Relaxed surfaces of ThSnSe (P4/nmm)

Miller indices refer to the conventional cell with roughly a = 4.2 Å, c = 9.0 Å. A slab's termination, or an adsorbate's site, needn't be the most stable one. Unless it was free, the lattice is the bulk crystal's, which may come from another functional.

A (001) slab (2 Se, 2 Sn and 2 Th atoms), relaxed in r2SCAN+rVV10:
6
Lattice="4.1844 0 0 0 4.1844 0 0 0 22.3344" pbc="T T F"
Se 3.138 3.138 7.74
Th 1.046 1.046 8.613
Sn 3.138 1.046 11.167
Sn 1.046 3.138 11.167
Th 3.138 3.138 13.721
Se 1.046 1.046 14.594

A (001) slab with O added as an adsorbate (1 O, 4 Se, 4 Sn and 4 Th atoms), relaxed in r2SCAN+rVV10 with the first 8 atoms held:
13
Lattice="4.1844 4.1844 0 -4.1844 4.1844 0 0 0 22.3344" pbc="T T F"
Se -1.046 3.138 6.49
Se 3.138 3.138 6.49
Th 1.046 1.046 7.363
Th 1.046 5.231 7.363
Sn -1.046 1.046 9.917
Sn -3.138 3.138 9.917
Sn 1.046 3.138 9.917
Sn -1.046 5.231 9.917
Th -1.057 2.87 12.747
Th 3.128 3.407 12.747
Se 0.597 5.231 13.113
Se -2.71 5.231 13.152
O 3.118 5.231 13.907

A (001) slab (4 Se, 4 Sn and 4 Th atoms), relaxed in r2SCAN+rVV10 with the first 8 atoms held:
12
Lattice="4.1844 4.1844 0 -4.1844 4.1844 0 0 0 22.3344" pbc="T T F"
Se -1.046 3.138 6.49
Se 3.138 3.138 6.49
Th 1.046 1.046 7.363
Th 1.046 5.231 7.363
Sn -1.046 1.046 9.917
Sn -3.138 3.138 9.917
Sn 1.046 3.138 9.917
Sn -1.046 5.231 9.917
Th -1.046 3.137 12.482
Th 3.139 3.139 12.482
Se 1.046 1.046 13.339
Se 1.048 5.231 13.34
